Relaxed crystal structures

Fe2MnSn (Cmcm), relaxed in r2SCAN:
{"group": "Cmcm", "cell": {"a": 5.444, "b": 9.824, "c": 4.378}, "sites": [["Mn", "4c", 0, 0.829, 0.25], ["Fe", "8g", 0.2242, 0.069, 0.25], ["Sn", "4c", 0, 0.3353, 0.25]]}

Mn2Fe3Ge3 (Cmcm), relaxed in r2SCAN:
{"group": "Cmcm", "cell": {"a": 12.25, "b": 7.156, "c": 4.851}, "sites": [["Mn", "8g", 0.1149, 0.8826, 0.25], ["Fe", "8e", 0.3299, 0, 0], ["Fe", "4c", 0, 0.2299, 0.25], ["Ge", "4c", 0, 0.5947, 0.25], ["Ge", "8g", 0.3036, 0.7002, 0.25]]}

MnFeSn (Pnma), relaxed in r2SCAN:
{"group": "Pnma", "cell": {"a": 5.33, "b": 4.302, "c": 8.412}, "sites": [["Mn", "4c", 0.1693, 0.25, 0.1912], ["Fe", "4c", 0.1241, 0.25, 0.5219], ["Sn", "4c", 0.6434, 0.25, 0.6374]]}

MnFeSn (Pnma), relaxed in r2SCAN:
{"group": "Pnma", "cell": {"a": 7, "b": 3.3, "c": 8.428}, "sites": [["Mn", "4c", 0.09, 0.25, 0.2142], ["Fe", "4c", 0.0982, 0.25, 0.5826], ["Sn", "4c", 0.6986, 0.25, 0.5994]]}

Mn2Fe3Ge (P4332), relaxed in r2SCAN:
{"group": "P4_332", "cell": {"a": 6.878}, "sites": [["Mn", "8c", -0.0116, -0.0116, -0.0116], ["Fe", "12d", 0.125, 0.3776, 0.8724], ["Ge", "4b", 0.625, 0.625, 0.625]]}

ZrMn2Fe6 (I41/amd), relaxed in r2SCAN:
{"group": "I4_1/amd", "origin": 2, "cell": {"a": 4.873, "c": 20.575}, "sites": [["Zr", "4a", 0, 0.75, 0.125], ["Mn", "8e", 0, 0.25, 0.2113], ["Fe", "8c", 0, 0, 0], ["Fe", "16h", 0, 0.0042, 0.3321]]}

TaMn2Fe6 (I41/amd), relaxed in r2SCAN:
{"group": "I4_1/amd", "origin": 2, "cell": {"a": 4.773, "c": 20.257}, "sites": [["Ta", "4a", 0, 0.75, 0.125], ["Mn", "8e", 0, 0.25, 0.2096], ["Fe", "8c", 0, 0, 0], ["Fe", "16h", 0, 0.0019, 0.3333]]}

TaMn2Fe6 (Cmc21), relaxed in r2SCAN:
{"group": "Cmc2_1", "cell": {"a": 14.404, "b": 8.326, "c": 7.814}, "sites": [["Ta", "8b", 0.3334, 0.3337, 0.063], ["Mn", "4a", 0, 0.3315, 0.0645], ["Mn", "4a", 0, 0.3341, 0.4407], ["Mn", "8b", 0.3331, 0.3333, 0.4388], ["Fe", "4a", 0, -0.0004, -0.0012], ["Fe", "8b", 0.3332, 0.0002, -0.0018], ["Fe", "4a", 0, 0.8304, 0.2488], ["Fe", "8b", 0.3336, 0.8315, 0.2514], ["Fe", "8b", 0.0848, 0.0834, 0.2518], ["Fe", "8b", 0.2484, 0.0854, 0.2501], ["Fe", "8b", 0.4175, 0.0851, 0.2498]]}

TaMn2Fe6 (R-3), relaxed in r2SCAN:
{"group": "R-3", "cell": {"a": 7.202, "c": 7.767}, "sites": [["Ta", "3a", 0, 0, 0], ["Mn", "6c", 0, 0, 0.3362], ["Fe", "18f", 0.3327, -0.0024, 0.1236]]}

TaMn2Fe6 (Imm2), relaxed in r2SCAN:
{"group": "Imm2", "cell": {"a": 4.791, "b": 14.366, "c": 6.776}, "sites": [["Ta", "4d", 0, 0.3332, 0], ["Mn", "2a", 0, 0, 0.0016], ["Mn", "2b", 0, 0.5, 0.2507], ["Mn", "4d", 0, 0.1667, 0.2509], ["Fe", "4d", 0, 0.0832, 0.624], ["Fe", "4d", 0, 0.2504, 0.6255], ["Fe", "4d", 0, 0.4164, 0.6251], ["Fe", "4c", 0.2513, 0, 0.3773], ["Fe", "8e", 0.2478, 0.3337, 0.3758]]}
